Relaxed structures from a DFT study of these cases:
- a 2-atom Sb cluster on Ta(110)
- a single Sb adatom on Ta(110)
- a 3-atom Sb cluster on Ta(110)
- a 4-atom Sb cluster on Ta(110)
- a 5-atom Sb cluster on Ta(110)
- a 6-atom Sb cluster on Ta(110)

They can include metastable forms and reference structures, such as a clean host or a free molecule. Learned potentials proposed many of the starting structures, and made any amorphous part.

A slab (Sb3Ta96), relaxed in RPBE with the first 48 atoms held:
99
Lattice="11.5673 -8.1793 0 7.7115 10.9058 0 0 0 25.8483" pbc="T T F"
Ta 7.712 -5.453 2.027
Ta 10.603 -5.452 2.027
Ta 3.856 -2.727 2.027
Ta 6.748 -2.727 2.027
Ta 9.64 -2.727 2.027
Ta 12.531 -2.727 2.027
Ta 0 0 2.027
Ta 2.892 0 2.027
Ta 5.784 0 2.027
Ta 8.676 0 2.027
Ta 11.567 0 2.027
Ta 14.459 0 2.027
Ta 1.928 2.727 2.027
Ta 4.82 2.727 2.027
Ta 7.712 2.727 2.027
Ta 10.603 2.727 2.027
Ta 13.495 2.727 2.027
Ta 16.387 2.727 2.027
Ta 3.856 5.452 2.027
Ta 6.748 5.452 2.027
Ta 9.64 5.452 2.027
Ta 12.531 5.452 2.027
Ta 5.784 8.179 2.027
Ta 8.676 8.179 2.027
Ta 9.64 -6.816 4.388
Ta 5.784 -4.09 4.388
Ta 8.676 -4.09 4.388
Ta 11.567 -4.09 4.388
Ta 1.928 -1.363 4.388
Ta 4.82 -1.363 4.388
Ta 7.712 -1.363 4.388
Ta 10.603 -1.363 4.388
Ta 13.495 -1.363 4.388
Ta 0.964 1.363 4.388
Ta 3.856 1.363 4.388
Ta 6.748 1.363 4.388
Ta 9.64 1.363 4.388
Ta 12.531 1.363 4.388
Ta 15.423 1.363 4.388
Ta 2.892 4.09 4.388
Ta 5.784 4.09 4.388
Ta 8.676 4.09 4.388
Ta 11.567 4.09 4.388
Ta 14.459 4.09 4.388
Ta 4.82 6.816 4.388
Ta 7.712 6.816 4.388
Ta 10.603 6.816 4.388
Ta 6.748 9.542 4.388
Ta 10.603 -5.453 6.718
Ta 13.491 -5.453 6.725
Ta 3.861 -2.72 6.713
Ta 6.751 -2.729 6.717
Ta 9.641 -2.731 6.725
Ta 12.534 -2.723 6.744
Ta 15.417 -2.718 6.749
Ta 2.888 0.002 6.717
Ta 5.775 -0.012 6.693
Ta 8.679 -0.011 6.736
Ta 11.577 -0.003 6.749
Ta 17.341 0 6.748
Ta 4.808 2.726 6.736
Ta 13.498 2.717 6.748
Ta 16.382 2.719 6.744
Ta 19.274 2.728 6.716
Ta 15.426 5.448 6.716
Ta 12.542 5.465 6.706
Ta 8.683 8.193 6.706
Ta 14.457 -0.003 6.758
Ta 7.716 2.733 6.783
Ta 10.607 2.72 6.78
Ta 6.74 5.454 6.78
Ta 9.641 5.455 6.763
Ta 9.648 -6.804 8.992
Ta 12.524 -6.824 8.985
Ta 5.789 -4.089 8.978
Ta 8.671 -4.099 8.985
Ta 11.555 -4.107 8.98
Ta 14.408 -4.083 8.979
Ta 1.927 -1.358 8.977
Ta 4.823 -1.358 8.97
Ta 7.723 -1.407 8.997
Ta 10.627 -1.409 8.98
Ta 13.495 -1.363 9.032
Ta 6.667 1.25 9
Ta 9.584 1.287 9.048
Ta 15.41 1.345 9.024
Ta 3.811 1.36 8.997
Ta 12.521 1.363 9.034
Ta 18.297 1.406 8.978
Ta 5.731 4.012 9.047
Ta 14.505 4.087 8.978
Ta 11.644 4.184 8.999
Ta 4.823 6.806 9.034
Ta 7.775 6.92 8.999
Ta 10.647 6.878 9.021
Ta 8.718 4.15 9.115
Sb 10.727 2.771 11.237
Sb 6.749 5.584 11.237
Sb 7.59 2.555 11.331

A slab (Sb3Ta96), relaxed in PBEsol with the first 48 atoms held:
99
Lattice="11.3674 -8.038 0 7.5783 10.7173 0 0 0 25.4016" pbc="T T F"
Ta 7.579 -5.358 1.992
Ta 10.42 -5.358 1.992
Ta 3.789 -2.68 1.992
Ta 6.631 -2.68 1.992
Ta 9.473 -2.68 1.992
Ta 12.314 -2.68 1.992
Ta 0 0 1.992
Ta 2.842 0 1.992
Ta 5.684 0 1.992
Ta 8.526 0 1.992
Ta 11.367 0 1.992
Ta 14.209 0 1.992
Ta 1.895 2.68 1.992
Ta 4.737 2.68 1.992
Ta 7.579 2.68 1.992
Ta 10.42 2.68 1.992
Ta 13.262 2.68 1.992
Ta 16.104 2.68 1.992
Ta 3.789 5.358 1.992
Ta 6.631 5.358 1.992
Ta 9.473 5.358 1.992
Ta 12.314 5.358 1.992
Ta 5.684 8.038 1.992
Ta 8.526 8.038 1.992
Ta 9.473 -6.698 4.312
Ta 5.684 -4.019 4.312
Ta 8.526 -4.019 4.312
Ta 11.367 -4.019 4.312
Ta 1.895 -1.34 4.312
Ta 4.737 -1.34 4.312
Ta 7.579 -1.34 4.312
Ta 10.42 -1.34 4.312
Ta 13.262 -1.34 4.312
Ta 0.947 1.34 4.312
Ta 3.789 1.34 4.312
Ta 6.631 1.34 4.312
Ta 9.473 1.34 4.312
Ta 12.314 1.34 4.312
Ta 15.156 1.34 4.312
Ta 2.842 4.019 4.312
Ta 5.684 4.019 4.312
Ta 8.526 4.019 4.312
Ta 11.367 4.019 4.312
Ta 14.209 4.019 4.312
Ta 4.737 6.698 4.312
Ta 7.579 6.698 4.312
Ta 10.42 6.698 4.312
Ta 6.631 9.378 4.312
Ta 10.42 -5.358 6.601
Ta 13.258 -5.358 6.607
Ta 3.792 -2.675 6.593
Ta 6.634 -2.681 6.598
Ta 9.475 -2.683 6.607
Ta 12.317 -2.676 6.626
Ta 15.152 -2.67 6.632
Ta 2.839 0.003 6.598
Ta 5.677 -0.01 6.574
Ta 8.528 -0.01 6.615
Ta 11.378 -0.001 6.632
Ta 14.207 -0.003 6.638
Ta 17.039 -0.001 6.628
Ta 4.727 2.679 6.615
Ta 13.264 2.668 6.628
Ta 16.099 2.672 6.625
Ta 18.94 2.679 6.598
Ta 9.474 5.36 6.638
Ta 12.324 5.368 6.587
Ta 15.158 5.353 6.599
Ta 8.532 8.05 6.587
Ta 7.584 2.687 6.663
Ta 10.423 2.673 6.661
Ta 6.624 5.359 6.661
Ta 9.48 -6.689 8.84
Ta 5.687 -4.017 8.825
Ta 8.521 -4.027 8.832
Ta 11.357 -4.033 8.831
Ta 14.164 -4.011 8.828
Ta 7.587 -1.378 8.842
Ta 10.443 -1.379 8.828
Ta 1.895 -1.336 8.825
Ta 4.74 -1.335 8.816
Ta 0.941 1.333 8.832
Ta 3.751 1.335 8.842
Ta 17.981 1.375 8.827
Ta 14.249 4.014 8.828
Ta 11.44 4.109 8.848
Ta 7.639 6.797 8.848
Ta 13.264 -1.337 8.876
Ta 6.557 1.235 8.85
Ta 9.417 1.266 8.895
Ta 12.303 1.341 8.885
Ta 15.143 1.321 8.87
Ta 5.633 3.942 8.895
Ta 4.741 6.687 8.885
Ta 10.457 6.75 8.857
Ta 8.569 4.08 8.965
Sb 7.468 2.524 11.148
Sb 10.533 2.716 11.053
Sb 6.627 5.477 11.053

A slab (Sb4Ta96), relaxed in r2SCAN+rVV10 with the first 48 atoms held:
100
Lattice="11.4114 -8.0691 0 7.6076 10.7588 0 0 0 25.5" pbc="T T F"
Ta 7.608 -5.379 2
Ta 10.46 -5.379 2
Ta 3.804 -2.69 2
Ta 6.657 -2.69 2
Ta 9.51 -2.69 2
Ta 12.362 -2.69 2
Ta 0 0 2
Ta 2.853 0 2
Ta 5.706 0 2
Ta 8.559 0 2
Ta 11.411 0 2
Ta 14.264 0 2
Ta 1.902 2.69 2
Ta 4.755 2.69 2
Ta 7.608 2.69 2
Ta 10.46 2.69 2
Ta 13.313 2.69 2
Ta 16.166 2.69 2
Ta 3.804 5.379 2
Ta 6.657 5.379 2
Ta 9.51 5.379 2
Ta 12.362 5.379 2
Ta 5.706 8.069 2
Ta 8.559 8.069 2
Ta 9.51 -6.724 4.329
Ta 5.706 -4.035 4.329
Ta 8.559 -4.035 4.329
Ta 11.411 -4.035 4.329
Ta 1.902 -1.345 4.329
Ta 4.755 -1.345 4.329
Ta 7.608 -1.345 4.329
Ta 10.46 -1.345 4.329
Ta 13.313 -1.345 4.329
Ta 0.951 1.345 4.329
Ta 3.804 1.345 4.329
Ta 6.657 1.345 4.329
Ta 9.51 1.345 4.329
Ta 12.362 1.345 4.329
Ta 15.215 1.345 4.329
Ta 2.853 4.035 4.329
Ta 5.706 4.035 4.329
Ta 8.559 4.035 4.329
Ta 11.411 4.035 4.329
Ta 14.264 4.035 4.329
Ta 4.755 6.724 4.329
Ta 7.608 6.724 4.329
Ta 10.46 6.724 4.329
Ta 6.657 9.414 4.329
Ta 7.612 -5.382 6.622
Ta 10.466 -5.381 6.619
Ta 13.312 -5.375 6.642
Ta 3.808 -2.687 6.619
Ta 6.653 -2.692 6.619
Ta 9.5 -2.703 6.61
Ta 2.848 0.003 6.622
Ta 5.695 -0.013 6.604
Ta 4.743 2.694 6.646
Ta 13.326 2.686 6.646
Ta 16.168 2.685 6.642
Ta 19.013 2.691 6.618
Ta 12.373 5.392 6.605
Ta 8.568 8.083 6.61
Ta 12.371 -2.689 6.659
Ta 15.213 -2.682 6.669
Ta 8.554 0 6.667
Ta 11.42 -0.002 6.684
Ta 14.266 -0.007 6.669
Ta 17.108 0 6.659
Ta 7.613 2.701 6.693
Ta 10.455 2.679 6.693
Ta 6.648 5.381 6.684
Ta 9.514 5.379 6.667
Ta 9.525 -6.715 8.873
Ta 12.347 -6.733 8.873
Ta 11.421 -4.07 8.867
Ta 8.558 -4.043 8.869
Ta 14.247 -4.017 8.892
Ta 7.56 -1.389 8.905
Ta 10.383 -1.45 8.876
Ta 1.902 -1.337 8.869
Ta 4.759 -1.345 8.861
Ta 13.284 -1.316 8.946
Ta 6.573 1.249 8.883
Ta 3.742 1.339 8.875
Ta 15.233 1.327 8.892
Ta 12.41 1.417 8.942
Ta 18.058 1.38 8.867
Ta 5.659 3.963 8.942
Ta 14.326 4.041 8.876
Ta 11.495 4.13 8.883
Ta 4.784 6.696 8.946
Ta 13.31 6.724 8.862
Ta 7.685 6.83 8.876
Ta 10.508 6.769 8.905
Ta 9.461 1.292 8.996
Ta 8.607 4.088 8.996
Sb 11.395 -0.148 11.1
Sb 6.672 5.528 11.101
Sb 7.453 2.525 11.181
Sb 10.615 2.854 11.181

A slab (Sb4Ta96), relaxed in r2SCAN+rVV10 with the first 48 atoms held:
100
Lattice="11.4114 -8.0691 0 7.6076 10.7588 0 0 0 25.5" pbc="T T F"
Ta 7.608 -5.379 2
Ta 10.46 -5.379 2
Ta 3.804 -2.69 2
Ta 6.657 -2.69 2
Ta 9.51 -2.69 2
Ta 12.362 -2.69 2
Ta 0 0 2
Ta 2.853 0 2
Ta 5.706 0 2
Ta 8.559 0 2
Ta 11.411 0 2
Ta 14.264 0 2
Ta 1.902 2.69 2
Ta 4.755 2.69 2
Ta 7.608 2.69 2
Ta 10.46 2.69 2
Ta 13.313 2.69 2
Ta 16.166 2.69 2
Ta 3.804 5.379 2
Ta 6.657 5.379 2
Ta 9.51 5.379 2
Ta 12.362 5.379 2
Ta 5.706 8.069 2
Ta 8.559 8.069 2
Ta 9.51 -6.724 4.329
Ta 5.706 -4.035 4.329
Ta 8.559 -4.035 4.329
Ta 11.411 -4.035 4.329
Ta 1.902 -1.345 4.329
Ta 4.755 -1.345 4.329
Ta 7.608 -1.345 4.329
Ta 10.46 -1.345 4.329
Ta 13.313 -1.345 4.329
Ta 0.951 1.345 4.329
Ta 3.804 1.345 4.329
Ta 6.657 1.345 4.329
Ta 9.51 1.345 4.329
Ta 12.362 1.345 4.329
Ta 15.215 1.345 4.329
Ta 2.853 4.035 4.329
Ta 5.706 4.035 4.329
Ta 8.559 4.035 4.329
Ta 11.411 4.035 4.329
Ta 14.264 4.035 4.329
Ta 4.755 6.724 4.329
Ta 7.608 6.724 4.329
Ta 10.46 6.724 4.329
Ta 6.657 9.414 4.329
Ta 10.452 -5.394 6.597
Ta 3.803 -2.682 6.618
Ta 6.656 -2.693 6.622
Ta 9.503 -2.685 6.64
Ta 0.004 -0.004 6.617
Ta 2.855 0.005 6.628
Ta 5.701 -0.01 6.613
Ta 14.274 -0.009 6.648
Ta 13.318 2.685 6.636
Ta 16.168 2.688 6.626
Ta 9.505 5.395 6.635
Ta 12.371 5.393 6.594
Ta 15.212 5.378 6.617
Ta 5.705 8.066 6.646
Ta 8.556 8.076 6.624
Ta 12.376 -2.69 6.679
Ta 8.562 0.002 6.672
Ta 11.412 -0.003 6.701
Ta 1.914 2.686 6.654
Ta 4.757 2.695 6.664
Ta 7.605 2.694 6.68
Ta 10.455 2.684 6.688
Ta 3.813 5.376 6.664
Ta 6.648 5.379 6.657
Ta 9.517 -6.725 8.861
Ta 11.322 -4.167 8.86
Ta 8.512 -4.042 8.873
Ta 14.273 -4.019 8.925
Ta 4.743 -1.356 8.854
Ta 7.576 -1.391 8.904
Ta 1.9 -1.337 8.873
Ta 6.601 1.25 8.886
Ta 0.977 1.298 8.875
Ta 3.805 1.336 8.886
Ta 15.267 1.342 8.867
Ta 12.415 1.444 8.947
Ta 5.748 4.012 8.945
Ta 14.293 4.036 8.868
Ta 8.617 4.128 8.925
Ta 11.493 4.167 8.873
Ta 4.772 6.706 8.908
Ta 13.307 6.721 8.857
Ta 7.576 6.778 8.858
Ta 10.444 6.78 8.879
Ta 6.672 9.432 8.861
Ta 10.428 -1.442 8.957
Ta 13.365 -1.27 8.954
Ta 9.474 1.275 9.013
Sb 12.435 -2.94 11.07
Sb 7.482 2.656 11.101
Sb 11.438 -0.013 11.171
Sb 10.511 2.974 11.172

A slab (Sb4Ta96), relaxed in r2SCAN+rVV10 with the first 48 atoms held:
100
Lattice="11.4114 -8.0691 0 7.6076 10.7588 0 0 0 25.5" pbc="T T F"
Ta 7.608 -5.379 2
Ta 10.46 -5.379 2
Ta 3.804 -2.69 2
Ta 6.657 -2.69 2
Ta 9.51 -2.69 2
Ta 12.362 -2.69 2
Ta 0 0 2
Ta 2.853 0 2
Ta 5.706 0 2
Ta 8.559 0 2
Ta 11.411 0 2
Ta 14.264 0 2
Ta 1.902 2.69 2
Ta 4.755 2.69 2
Ta 7.608 2.69 2
Ta 10.46 2.69 2
Ta 13.313 2.69 2
Ta 16.166 2.69 2
Ta 3.804 5.379 2
Ta 6.657 5.379 2
Ta 9.51 5.379 2
Ta 12.362 5.379 2
Ta 5.706 8.069 2
Ta 8.559 8.069 2
Ta 9.51 -6.724 4.329
Ta 5.706 -4.035 4.329
Ta 8.559 -4.035 4.329
Ta 11.411 -4.035 4.329
Ta 1.902 -1.345 4.329
Ta 4.755 -1.345 4.329
Ta 7.608 -1.345 4.329
Ta 10.46 -1.345 4.329
Ta 13.313 -1.345 4.329
Ta 0.951 1.345 4.329
Ta 3.804 1.345 4.329
Ta 6.657 1.345 4.329
Ta 9.51 1.345 4.329
Ta 12.362 1.345 4.329
Ta 15.215 1.345 4.329
Ta 2.853 4.035 4.329
Ta 5.706 4.035 4.329
Ta 8.559 4.035 4.329
Ta 11.411 4.035 4.329
Ta 14.264 4.035 4.329
Ta 4.755 6.724 4.329
Ta 7.608 6.724 4.329
Ta 10.46 6.724 4.329
Ta 6.657 9.414 4.329
Ta 10.475 -5.389 6.639
Ta 13.314 -5.375 6.648
Ta 3.8 -2.685 6.646
Ta 6.639 -2.679 6.623
Ta 0.006 -0.004 6.648
Ta 2.855 0.004 6.644
Ta 14.274 -0.009 6.645
Ta 4.747 2.694 6.645
Ta 10.45 2.707 6.637
Ta 13.326 2.701 6.638
Ta 16.186 2.674 6.635
Ta 6.655 5.376 6.647
Ta 9.5 5.378 6.642
Ta 12.343 5.389 6.642
Ta 15.218 5.37 6.587
Ta 5.712 8.059 6.644
Ta 8.562 8.066 6.632
Ta 9.517 -2.689 6.678
Ta 12.374 -2.694 6.658
Ta 5.694 0.013 6.651
Ta 8.542 0.014 6.678
Ta 11.407 -0.011 6.659
Ta 7.594 2.696 6.665
Ta 3.805 5.378 6.66
Ta 8.471 -4.173 8.864
Ta 11.398 -4.051 8.892
Ta 5.626 -3.971 8.879
Ta 7.553 -1.433 8.925
Ta 1.905 -1.349 8.868
Ta 4.721 -1.293 8.888
Ta 13.332 -1.34 8.883
Ta 0.971 1.337 8.884
Ta 6.647 1.34 8.916
Ta 15.253 1.342 8.902
Ta 3.768 1.369 8.899
Ta 9.545 1.411 8.937
Ta 12.397 1.394 8.884
Ta 2.857 4.03 8.912
Ta 5.662 4.046 8.878
Ta 17.184 3.974 8.882
Ta 8.52 4.063 8.901
Ta 11.41 4.063 8.902
Ta 14.342 4.141 8.863
Ta 4.787 6.715 8.907
Ta 7.619 6.732 8.876
Ta 10.426 6.717 8.886
Ta 6.677 9.373 8.897
Ta 10.46 -1.345 8.983
Sb 9.399 -2.889 11.121
Sb 13.558 2.716 11.095
Sb 8.347 0.106 11.162
Sb 11.429 0.23 11.225

A slab (Sb4Ta96), relaxed in r2SCAN+rVV10 with the first 48 atoms held:
100
Lattice="11.4114 -8.0691 0 7.6076 10.7588 0 0 0 25.5" pbc="T T F"
Ta 7.608 -5.379 2
Ta 10.46 -5.379 2
Ta 3.804 -2.69 2
Ta 6.657 -2.69 2
Ta 9.51 -2.69 2
Ta 12.362 -2.69 2
Ta 0 0 2
Ta 2.853 0 2
Ta 5.706 0 2
Ta 8.559 0 2
Ta 11.411 0 2
Ta 14.264 0 2
Ta 1.902 2.69 2
Ta 4.755 2.69 2
Ta 7.608 2.69 2
Ta 10.46 2.69 2
Ta 13.313 2.69 2
Ta 16.166 2.69 2
Ta 3.804 5.379 2
Ta 6.657 5.379 2
Ta 9.51 5.379 2
Ta 12.362 5.379 2
Ta 5.706 8.069 2
Ta 8.559 8.069 2
Ta 9.51 -6.724 4.329
Ta 5.706 -4.035 4.329
Ta 8.559 -4.035 4.329
Ta 11.411 -4.035 4.329
Ta 1.902 -1.345 4.329
Ta 4.755 -1.345 4.329
Ta 7.608 -1.345 4.329
Ta 10.46 -1.345 4.329
Ta 13.313 -1.345 4.329
Ta 0.951 1.345 4.329
Ta 3.804 1.345 4.329
Ta 6.657 1.345 4.329
Ta 9.51 1.345 4.329
Ta 12.362 1.345 4.329
Ta 15.215 1.345 4.329
Ta 2.853 4.035 4.329
Ta 5.706 4.035 4.329
Ta 8.559 4.035 4.329
Ta 11.411 4.035 4.329
Ta 14.264 4.035 4.329
Ta 4.755 6.724 4.329
Ta 7.608 6.724 4.329
Ta 10.46 6.724 4.329
Ta 6.657 9.414 4.329
Ta 9.519 -2.677 6.611
Ta 12.366 -2.692 6.626
Ta 5.715 0.014 6.611
Ta 8.561 0.004 6.617
Ta 11.412 -0.001 6.627
Ta 14.267 -0.003 6.626
Ta 4.752 2.693 6.626
Ta 7.607 2.69 6.627
Ta 10.458 2.686 6.617
Ta 13.304 2.676 6.61
Ta 3.804 5.38 6.627
Ta 6.653 5.381 6.627
Ta 9.5 5.367 6.611
Ta 7.609 -5.38 6.699
Ta 10.459 -5.394 6.665
Ta 3.803 -2.689 6.699
Ta 6.659 -2.687 6.668
Ta 0 0 6.666
Ta 2.84 -0.006 6.665
Ta 1.897 2.682 6.652
Ta 16.179 2.695 6.665
Ta 12.361 5.377 6.668
Ta 5.711 8.077 6.652
Ta 8.56 8.084 6.665
Ta 11.463 -4.029 8.864
Ta 8.66 -3.91 8.904
Ta 7.635 -1.306 8.881
Ta 10.464 -1.335 8.871
Ta 13.315 -1.346 8.868
Ta 4.838 -1.207 8.902
Ta 0.936 1.325 8.914
Ta 9.51 1.345 8.854
Ta 12.354 1.338 8.871
Ta 15.227 1.294 8.864
Ta 3.792 1.396 8.864
Ta 6.665 1.352 8.871
Ta 14.181 3.897 8.901
Ta 2.861 4.046 8.871
Ta 5.704 4.036 8.868
Ta 8.555 4.024 8.871
Ta 11.384 3.996 8.881
Ta 10.359 6.6 8.902
Ta 4.747 6.712 8.871
Ta 7.556 6.719 8.864
Ta 6.671 9.434 8.914
Ta 9.501 -6.718 8.957
Ta 5.706 -4.033 9.003
Ta 1.91 -1.351 8.957
Sb 3.93 -2.776 10.98
Sb 15.087 5.465 10.981
Sb 6.801 -4.779 13.652
Sb 12.202 7.442 13.65

A slab (Sb4Ta96), relaxed in r2SCAN+rVV10 with the first 48 atoms held:
100
Lattice="11.4114 -8.0691 0 7.6076 10.7588 0 0 0 25.5" pbc="T T F"
Ta 7.608 -5.379 2
Ta 10.46 -5.379 2
Ta 3.804 -2.69 2
Ta 6.657 -2.69 2
Ta 9.51 -2.69 2
Ta 12.362 -2.69 2
Ta 0 0 2
Ta 2.853 0 2
Ta 5.706 0 2
Ta 8.559 0 2
Ta 11.411 0 2
Ta 14.264 0 2
Ta 1.902 2.69 2
Ta 4.755 2.69 2
Ta 7.608 2.69 2
Ta 10.46 2.69 2
Ta 13.313 2.69 2
Ta 16.166 2.69 2
Ta 3.804 5.379 2
Ta 6.657 5.379 2
Ta 9.51 5.379 2
Ta 12.362 5.379 2
Ta 5.706 8.069 2
Ta 8.559 8.069 2
Ta 9.51 -6.724 4.329
Ta 5.706 -4.035 4.329
Ta 8.559 -4.035 4.329
Ta 11.411 -4.035 4.329
Ta 1.902 -1.345 4.329
Ta 4.755 -1.345 4.329
Ta 7.608 -1.345 4.329
Ta 10.46 -1.345 4.329
Ta 13.313 -1.345 4.329
Ta 0.951 1.345 4.329
Ta 3.804 1.345 4.329
Ta 6.657 1.345 4.329
Ta 9.51 1.345 4.329
Ta 12.362 1.345 4.329
Ta 15.215 1.345 4.329
Ta 2.853 4.035 4.329
Ta 5.706 4.035 4.329
Ta 8.559 4.035 4.329
Ta 11.411 4.035 4.329
Ta 14.264 4.035 4.329
Ta 4.755 6.724 4.329
Ta 7.608 6.724 4.329
Ta 10.46 6.724 4.329
Ta 6.657 9.414 4.329
Ta 13.308 -5.383 6.643
Ta 9.518 -2.682 6.647
Ta 12.362 -2.694 6.637
Ta 8.577 0.028 6.583
Ta 11.418 -0.001 6.626
Ta 14.272 -0.007 6.625
Ta 4.752 2.689 6.643
Ta 7.6 2.697 6.625
Ta 10.454 2.691 6.626
Ta 13.295 2.662 6.584
Ta 3.802 5.379 6.626
Ta 6.659 5.38 6.626
Ta 9.51 5.384 6.637
Ta 12.354 5.371 6.647
Ta 5.709 8.07 6.643
Ta 8.564 8.073 6.643
Ta 7.613 -5.376 6.709
Ta 10.469 -5.383 6.657
Ta 6.651 -2.694 6.709
Ta 0.005 0.002 6.651
Ta 2.848 -0.002 6.651
Ta 5.699 0.003 6.672
Ta 16.173 2.687 6.672
Ta 11.403 8.073 6.657
Ta 9.587 -6.745 8.932
Ta 11.45 -4.069 8.886
Ta 14.267 -4.005 8.861
Ta 16.157 -1.354 8.879
Ta 4.677 -1.323 8.932
Ta 10.53 -1.338 8.893
Ta 13.322 -1.344 8.868
Ta 7.749 -1.168 8.87
Ta 0.975 1.331 8.902
Ta 9.507 1.346 8.867
Ta 12.365 1.343 8.867
Ta 15.255 1.281 8.884
Ta 3.779 1.371 8.887
Ta 6.617 1.409 8.885
Ta 14.124 3.857 8.871
Ta 5.715 4.044 8.879
Ta 8.55 4.033 8.868
Ta 11.342 4.028 8.893
Ta 7.605 6.694 8.861
Ta 10.422 6.759 8.886
Ta 6.682 9.388 8.887
Ta 9.485 9.428 8.902
Ta 8.637 -3.905 8.971
Ta 13.235 6.595 8.972
Sb 6.564 -2.418 10.954
Sb 15.308 5.108 10.954
Sb 7.623 -5.263 13.73
Sb 6.66 -2.795 13.73

A slab (Sb4Ta96), relaxed in RPBE with the first 48 atoms held:
100
Lattice="11.5673 -8.1793 0 7.7115 10.9058 0 0 0 25.8483" pbc="T T F"
Ta 7.712 -5.453 2.027
Ta 10.603 -5.452 2.027
Ta 3.856 -2.727 2.027
Ta 6.748 -2.727 2.027
Ta 9.64 -2.727 2.027
Ta 12.531 -2.727 2.027
Ta 0 0 2.027
Ta 2.892 0 2.027
Ta 5.784 0 2.027
Ta 8.676 0 2.027
Ta 11.567 0 2.027
Ta 14.459 0 2.027
Ta 1.928 2.727 2.027
Ta 4.82 2.727 2.027
Ta 7.712 2.727 2.027
Ta 10.603 2.727 2.027
Ta 13.495 2.727 2.027
Ta 16.387 2.727 2.027
Ta 3.856 5.452 2.027
Ta 6.748 5.452 2.027
Ta 9.64 5.452 2.027
Ta 12.531 5.452 2.027
Ta 5.784 8.179 2.027
Ta 8.676 8.179 2.027
Ta 9.64 -6.816 4.388
Ta 5.784 -4.09 4.388
Ta 8.676 -4.09 4.388
Ta 11.567 -4.09 4.388
Ta 1.928 -1.363 4.388
Ta 4.82 -1.363 4.388
Ta 7.712 -1.363 4.388
Ta 10.603 -1.363 4.388
Ta 13.495 -1.363 4.388
Ta 0.964 1.363 4.388
Ta 3.856 1.363 4.388
Ta 6.748 1.363 4.388
Ta 9.64 1.363 4.388
Ta 12.531 1.363 4.388
Ta 15.423 1.363 4.388
Ta 2.892 4.09 4.388
Ta 5.784 4.09 4.388
Ta 8.676 4.09 4.388
Ta 11.567 4.09 4.388
Ta 14.459 4.09 4.388
Ta 4.82 6.816 4.388
Ta 7.712 6.816 4.388
Ta 10.603 6.816 4.388
Ta 6.748 9.542 4.388
Ta 7.716 -5.456 6.713
Ta 10.609 -5.455 6.71
Ta 13.494 -5.448 6.734
Ta 3.86 -2.724 6.71
Ta 6.743 -2.729 6.71
Ta 9.63 -2.74 6.701
Ta 2.887 0.003 6.713
Ta 5.773 -0.013 6.696
Ta 4.807 2.73 6.738
Ta 13.508 2.722 6.738
Ta 16.389 2.722 6.734
Ta 19.273 2.728 6.71
Ta 12.543 5.466 6.696
Ta 8.685 8.193 6.701
Ta 12.54 -2.726 6.751
Ta 15.421 -2.719 6.761
Ta 8.671 0 6.759
Ta 11.576 -0.002 6.776
Ta 14.461 -0.007 6.761
Ta 17.342 0 6.751
Ta 7.717 2.738 6.785
Ta 10.598 2.716 6.785
Ta 6.739 5.455 6.777
Ta 9.644 5.453 6.759
Ta 9.655 -6.807 8.986
Ta 12.516 -6.825 8.986
Ta 8.675 -4.098 8.981
Ta 11.577 -4.126 8.979
Ta 14.441 -4.072 9.004
Ta 10.525 -1.47 8.988
Ta 1.929 -1.355 8.981
Ta 4.824 -1.363 8.973
Ta 7.663 -1.408 9.018
Ta 6.663 1.266 8.995
Ta 15.441 1.345 9.004
Ta 3.793 1.357 8.988
Ta 18.305 1.399 8.979
Ta 14.522 4.096 8.988
Ta 11.652 4.187 8.995
Ta 13.492 6.816 8.974
Ta 7.79 6.923 8.988
Ta 10.652 6.861 9.018
Ta 13.465 -1.334 9.059
Ta 9.591 1.31 9.11
Ta 12.579 1.437 9.055
Ta 5.736 4.017 9.055
Ta 8.724 4.143 9.11
Ta 4.849 6.787 9.059
Sb 11.551 -0.15 11.243
Sb 6.764 5.603 11.243
Sb 7.555 2.56 11.325
Sb 10.76 2.893 11.325
